Relaxed structures from a DFT study of Ru(EtCp)2 adsorbed on Si0.5Ge0.5(100)-(2×1), with one H on each dimer atom

They can include metastable forms and reference structures, such as a clean host or a free molecule. Learned potentials proposed many of the starting structures, and made any amorphous part.

A slab (C14Ge28H42RuSi28), relaxed in r2SCAN+rVV10 with the first 32 atoms held:
113
Lattice="11.0667 0 0 0 11.0667 0 0 0 35" pbc="T T F"
H 3.598 0.842 5.015
H 9.121 0.841 5.006
H 4.704 1.916 5.021
H 10.257 1.954 5.036
H 0.807 3.582 5.037
H 6.372 3.599 5.017
H 1.93 4.685 5.029
H 7.483 4.721 5.046
H 9.133 6.326 5.044
H 3.584 6.371 5
H 4.724 7.489 5.036
H 10.237 7.505 5.044
H 0.831 9.102 5.049
H 6.342 9.119 5.042
H 1.928 10.234 5.017
H 7.467 10.225 5.018
Ge 2.767 0 5.959
Ge 8.3 0 5.959
Si 0 2.767 5.959
Ge 5.533 2.767 5.959
Ge 2.767 5.533 5.959
Si 8.3 5.533 5.959
Si 0 8.3 5.959
Si 5.533 8.3 5.959
Si 1.383 1.383 7.343
Ge 6.917 1.383 7.343
Si 4.15 4.15 7.343
Ge 9.683 4.15 7.343
Si 1.383 6.917 7.343
Si 6.917 6.917 7.343
Ge 4.15 9.683 7.343
Ge 9.683 9.683 7.343
Si 2.726 2.805 8.675
Si 0.052 5.511 8.701
Ge 5.534 5.533 8.722
Ge 2.756 8.275 8.74
Si 8.258 8.303 8.689
Si 5.551 11.046 8.714
Ge 11.065 0.044 8.761
Ge 8.331 2.74 8.787
Ge 4.12 1.381 9.986
Ge 9.668 6.898 9.983
Si 1.368 4.126 10.134
Si 6.933 4.162 10.062
Si 1.399 9.698 10.053
Si 9.713 1.397 10.229
Ge 4.165 6.92 10.224
Ge 6.906 9.666 10.17
Ge 5.535 2.772 11.367
Si 8.284 5.543 11.353
Ge 11.056 8.321 11.359
Si 2.773 11.049 11.354
Si 0.036 2.762 11.577
Ge 2.731 5.49 11.614
Si 5.539 8.308 11.645
Ge 8.339 11.057 11.638
Si 1.457 1.279 12.809
Ge 9.634 4.236 12.849
Si 6.997 6.84 12.838
Si 4.082 9.774 12.848
Ge 6.827 1.436 12.939
Ge 4.226 4.075 12.949
Ge 1.288 6.984 12.925
Si 9.786 9.606 12.907
Si 4.99 0.462 14.122
Ge 3.243 2.174 14.138
Si 6.073 5.08 14.103
Si 10.527 6.048 14.132
Ge 8.806 7.784 14.118
Ge 2.265 8.868 14.13
Si 0.513 10.587 14.068
Ge 7.779 3.325 14.158
H 5.343 0.057 15.515
H 5.729 5.504 15.49
H 10.864 5.647 15.53
H 8.388 8.169 15.544
H 0.168 11.006 15.46
H 2.774 2.506 15.562
H 8.189 2.989 15.602
H 2.655 8.501 15.57
H 5.419 8.096 15.677
H 3.09 5.216 15.828
H 5.044 3.484 16.412
C 5.474 8.08 16.756
C 3.076 5.32 16.905
H 7.114 6.609 17.165
H 1.498 6.874 17.241
H 3.905 9.558 17.368
C 4.834 3.464 17.485
C 6.366 7.29 17.545
C 4.675 8.856 17.649
H 4.312 2.516 17.666
C 2.231 6.197 17.651
C 3.899 4.585 17.82
H 6.744 2.595 18.025
H 6.723 4.367 18.015
Ru 4.31 6.739 18.023
C 6.144 3.475 18.262
C 6.125 7.567 18.928
C 2.527 6.014 19.036
C 5.074 8.539 18.984
C 3.553 5.025 19.139
H 5.969 3.48 19.34
H 7.249 6.008 19.815
H 2.057 6.529 19.86
H 4.649 8.961 19.882
H 3.981 4.653 20.057
C 6.903 7.011 20.079
H 7.808 7.619 20.211
H 5.209 6.396 21.273
C 6.131 6.968 21.39
H 5.859 7.97 21.726
H 6.727 6.508 22.179

A slab (C14Ge28H42RuSi28), relaxed in r2SCAN+rVV10 with the first 32 atoms held:
113
Lattice="11.0667 0 0 0 11.0667 0 0 0 35" pbc="T T F"
H 3.598 0.842 5.015
H 9.121 0.841 5.006
H 4.704 1.916 5.021
H 10.257 1.954 5.036
H 0.807 3.582 5.037
H 6.372 3.599 5.017
H 1.93 4.685 5.029
H 7.483 4.721 5.046
H 9.133 6.326 5.044
H 3.584 6.371 5
H 4.724 7.489 5.036
H 10.237 7.505 5.044
H 0.831 9.102 5.049
H 6.342 9.119 5.042
H 1.928 10.234 5.017
H 7.467 10.225 5.018
Ge 2.767 0 5.959
Ge 8.3 0 5.959
Si 0 2.767 5.959
Ge 5.533 2.767 5.959
Ge 2.767 5.533 5.959
Si 8.3 5.533 5.959
Si 0 8.3 5.959
Si 5.533 8.3 5.959
Si 1.383 1.383 7.343
Ge 6.917 1.383 7.343
Si 4.15 4.15 7.343
Ge 9.683 4.15 7.343
Si 1.383 6.917 7.343
Si 6.917 6.917 7.343
Ge 4.15 9.683 7.343
Ge 9.683 9.683 7.343
Si 2.725 2.806 8.675
Si 0.05 5.513 8.704
Ge 5.533 5.535 8.72
Ge 2.754 8.278 8.743
Si 8.257 8.305 8.687
Si 5.549 11.047 8.716
Ge 11.063 0.047 8.759
Ge 8.332 2.742 8.788
Ge 4.118 1.384 9.987
Ge 9.663 6.904 9.984
Si 1.369 4.127 10.135
Si 6.934 4.168 10.059
Si 1.394 9.703 10.054
Si 9.717 1.4 10.23
Ge 4.163 6.919 10.222
Ge 6.906 9.666 10.172
Ge 5.536 2.78 11.363
Si 8.278 5.551 11.357
Ge 11.049 8.328 11.358
Si 2.764 11.057 11.357
Si 0.039 2.766 11.582
Ge 2.73 5.491 11.616
Si 5.538 8.303 11.643
Ge 8.343 11.06 11.635
Si 1.459 1.288 12.829
Ge 9.634 4.246 12.843
Si 4.078 9.773 12.834
Ge 6.831 1.441 12.926
Si 6.991 6.841 12.853
Ge 1.28 6.987 12.918
Si 9.783 9.611 12.913
Ge 4.229 4.077 12.951
Si 4.997 0.455 14.097
Ge 3.263 2.176 14.148
Si 6.07 5.074 14.121
Si 10.52 6.057 14.134
Ge 8.797 7.794 14.129
Ge 2.261 8.869 14.119
Si 0.511 10.591 14.078
Ge 7.789 3.326 14.151
H 5.367 0.036 15.478
H 5.719 5.485 15.512
H 10.867 5.654 15.53
H 0.17 11.002 15.474
H 2.843 2.512 15.59
H 8.236 2.977 15.577
H 8.375 8.194 15.551
H 2.653 8.497 15.556
H 7.834 0.36 15.902
H 5.173 8.79 15.994
H 5.955 2.149 16.516
C 7.895 0.283 16.979
H 3.684 11.007 17.032
C 5.341 8.705 17.058
H 6.99 7.191 17.178
H 9.527 9.843 17.28
C 6.115 2.113 17.598
H 2.586 9.766 17.582
H 7.551 3.747 17.659
C 6.303 7.854 17.683
C 8.794 10.511 17.706
H 5.868 4.261 17.84
C 7.095 1.022 17.911
C 3.468 10.348 17.879
H 5.141 1.887 18.041
C 6.587 3.48 18.097
C 4.62 9.411 18.079
Ru 6.746 9.933 18.19
H 2.352 0.841 18.887
C 3.128 0.108 19.112
C 6.193 8.03 19.095
C 8.559 10.724 19.099
C 7.51 0.62 19.224
H 6.707 3.476 19.183
C 5.16 8.985 19.338
H 4.008 0.639 19.481
H 6.785 7.528 19.845
H 9.08 10.242 19.911
H 2.76 10.542 19.922
H 7.107 0.997 20.152
H 4.84 9.329 20.309

A slab (C14Ge28H42RuSi28), relaxed in r2SCAN+rVV10 with the first 32 atoms held:
113
Lattice="11.0667 0 0 0 11.0667 0 0 0 35" pbc="T T F"
H 3.598 0.842 5.015
H 9.121 0.841 5.006
H 4.704 1.916 5.021
H 10.257 1.954 5.036
H 0.807 3.582 5.037
H 6.372 3.599 5.017
H 1.93 4.685 5.029
H 7.483 4.721 5.046
H 9.133 6.326 5.044
H 3.584 6.371 5
H 4.724 7.489 5.036
H 10.237 7.505 5.044
H 0.831 9.102 5.049
H 6.342 9.119 5.042
H 1.928 10.234 5.017
H 7.467 10.225 5.018
Ge 2.767 0 5.959
Ge 8.3 0 5.959
Si 0 2.767 5.959
Ge 5.533 2.767 5.959
Ge 2.767 5.533 5.959
Si 8.3 5.533 5.959
Si 0 8.3 5.959
Si 5.533 8.3 5.959
Si 1.383 1.383 7.343
Ge 6.917 1.383 7.343
Si 4.15 4.15 7.343
Ge 9.683 4.15 7.343
Si 1.383 6.917 7.343
Si 6.917 6.917 7.343
Ge 4.15 9.683 7.343
Ge 9.683 9.683 7.343
Si 2.726 2.806 8.675
Si 0.049 5.513 8.704
Ge 5.535 5.534 8.719
Ge 2.754 8.278 8.741
Si 8.259 8.303 8.69
Si 5.551 11.046 8.716
Ge 11.062 0.045 8.758
Ge 8.333 2.739 8.786
Ge 4.119 1.384 9.987
Ge 9.666 6.901 9.991
Si 1.367 4.127 10.134
Si 6.936 4.164 10.057
Si 1.392 9.7 10.052
Si 9.711 1.393 10.229
Ge 4.168 6.923 10.218
Ge 6.909 9.666 10.174
Si 2.763 11.055 11.35
Ge 5.542 2.775 11.362
Si 8.278 5.543 11.359
Ge 11.055 8.326 11.367
Si 0.032 2.759 11.574
Ge 2.734 5.496 11.605
Si 5.541 8.305 11.645
Ge 8.342 11.055 11.647
Si 1.451 1.284 12.816
Ge 9.631 4.229 12.845
Si 4.076 9.776 12.829
Ge 6.829 1.438 12.94
Ge 4.23 4.084 12.934
Si 6.993 6.837 12.854
Ge 1.298 6.986 12.923
Si 9.785 9.603 12.928
Si 4.973 0.47 14.09
Ge 3.246 2.196 14.122
Si 6.064 5.074 14.118
Si 10.542 6.033 14.122
Ge 8.82 7.758 14.123
Ge 2.274 8.873 14.131
Si 0.518 10.588 14.08
Ge 7.777 3.327 14.164
H 5.277 0.046 15.483
H 5.72 5.473 15.514
H 10.88 5.636 15.521
H 0.194 10.999 15.479
H 2.817 2.544 15.557
H 8.191 3.009 15.609
H 8.417 8.082 15.566
H 2.679 8.545 15.578
H 7.875 10.508 15.562
H 5.993 8.946 15.817
H 8.925 0.552 16.441
C 8.009 11.029 16.514
H 3.082 0.193 16.617
H 7.169 0.646 16.636
H 5.307 1.825 16.939
C 5.993 8.674 16.862
H 4.331 7.175 16.97
C 5.112 7.728 17.471
H 8.958 9.394 17.53
C 3.304 0.018 17.659
C 8.088 10.05 17.675
C 6.884 9.18 17.864
C 5.024 1.953 17.989
H 4.345 2.816 18.007
H 1.9 9.423 18.191
C 4.258 0.748 18.439
H 6.815 3.098 18.41
Ru 4.793 9.667 18.402
C 2.668 10.118 18.495
H 8.28 10.591 18.607
C 6.252 2.264 18.833
H 6.912 1.397 18.891
C 5.445 7.646 18.856
C 6.527 8.545 19.098
H 4.957 7.022 19.59
C 4.213 0.207 19.764
C 3.233 10.234 19.8
H 5.971 2.539 19.852
H 7.017 8.711 20.046
H 4.812 0.535 20.6
H 2.969 9.639 20.661

A slab (C14Ge28H42RuSi28), relaxed in r2SCAN+rVV10 with the first 32 atoms held:
113
Lattice="11.0667 0 0 0 11.0667 0 0 0 35" pbc="T T F"
H 3.598 0.842 5.015
H 9.121 0.841 5.006
H 4.704 1.916 5.021
H 10.257 1.954 5.036
H 0.807 3.582 5.037
H 6.372 3.599 5.017
H 1.93 4.685 5.029
H 7.483 4.721 5.046
H 9.133 6.326 5.044
H 3.584 6.371 5
H 4.724 7.489 5.036
H 10.237 7.505 5.044
H 0.831 9.102 5.049
H 6.342 9.119 5.042
H 1.928 10.234 5.017
H 7.467 10.225 5.018
Ge 2.767 0 5.959
Ge 8.3 0 5.959
Si 0 2.767 5.959
Ge 5.533 2.767 5.959
Ge 2.767 5.533 5.959
Si 8.3 5.533 5.959
Si 0 8.3 5.959
Si 5.533 8.3 5.959
Si 1.383 1.383 7.343
Ge 6.917 1.383 7.343
Si 4.15 4.15 7.343
Ge 9.683 4.15 7.343
Si 1.383 6.917 7.343
Si 6.917 6.917 7.343
Ge 4.15 9.683 7.343
Ge 9.683 9.683 7.343
Si 2.726 2.806 8.675
Si 0.052 5.512 8.704
Ge 5.532 5.533 8.719
Ge 2.754 8.277 8.742
Si 8.258 8.303 8.688
Si 5.549 11.047 8.716
Ge 11.064 0.046 8.758
Ge 8.332 2.739 8.787
Ge 4.119 1.385 9.989
Ge 9.665 6.899 9.985
Si 1.37 4.127 10.137
Si 6.929 4.16 10.057
Si 1.397 9.704 10.053
Si 9.717 1.396 10.228
Ge 4.163 6.916 10.221
Ge 6.906 9.665 10.171
Si 8.276 5.54 11.349
Ge 5.533 2.778 11.371
Ge 11.052 8.33 11.357
Si 2.769 11.056 11.356
Si 0.039 2.76 11.578
Ge 2.732 5.49 11.62
Si 5.536 8.303 11.639
Ge 8.341 11.059 11.636
Si 1.462 1.286 12.825
Ge 9.63 4.234 12.836
Si 6.986 6.831 12.838
Si 4.08 9.772 12.835
Ge 6.831 1.437 12.934
Ge 1.285 6.993 12.917
Si 9.782 9.608 12.912
Ge 4.226 4.076 12.964
Si 4.998 0.449 14.107
Si 6.073 5.074 14.121
Si 10.524 6.044 14.113
Ge 8.796 7.775 14.107
Ge 2.267 8.876 14.128
Si 0.512 10.59 14.073
Ge 3.263 2.169 14.154
Ge 7.785 3.323 14.158
H 2.379 5.844 15.444
H 5.349 0.032 15.498
H 5.751 5.486 15.518
H 10.87 5.64 15.503
H 8.361 8.147 15.534
H 0.168 10.999 15.469
H 2.847 2.488 15.597
H 8.203 2.985 15.601
H 2.658 8.535 15.574
C 2.553 5.598 16.482
H 10.816 8.231 16.528
H 1.059 3.973 16.882
H 9.257 5.988 17.006
H 4.213 6.986 17.059
C 1.855 4.609 17.242
C 3.526 6.201 17.335
C 0.028 8.02 17.551
H 1.694 9.471 17.924
H 7.875 7.855 17.988
C 9.281 6.202 18.078
H 7.113 6.278 18.233
Ru 1.538 6.558 18.154
C 1.055 8.682 18.291
C 10.479 7.039 18.395
C 7.978 6.892 18.491
C 2.395 4.589 18.568
H 9.367 5.238 18.587
C 3.43 5.579 18.617
H 2.517 2.685 19.486
H 4.032 5.821 19.479
H 0.93 3.42 19.555
H 7.959 7.076 19.567
C 1.083 8.116 19.602
C 1.998 3.637 19.654
C 0.07 7.109 19.665
H 1.747 8.402 20.403
H 10.893 6.503 20.525
C 2.304 4.133 21.06
H 3.377 4.262 21.21
H 1.824 5.097 21.24
H 1.949 3.424 21.809
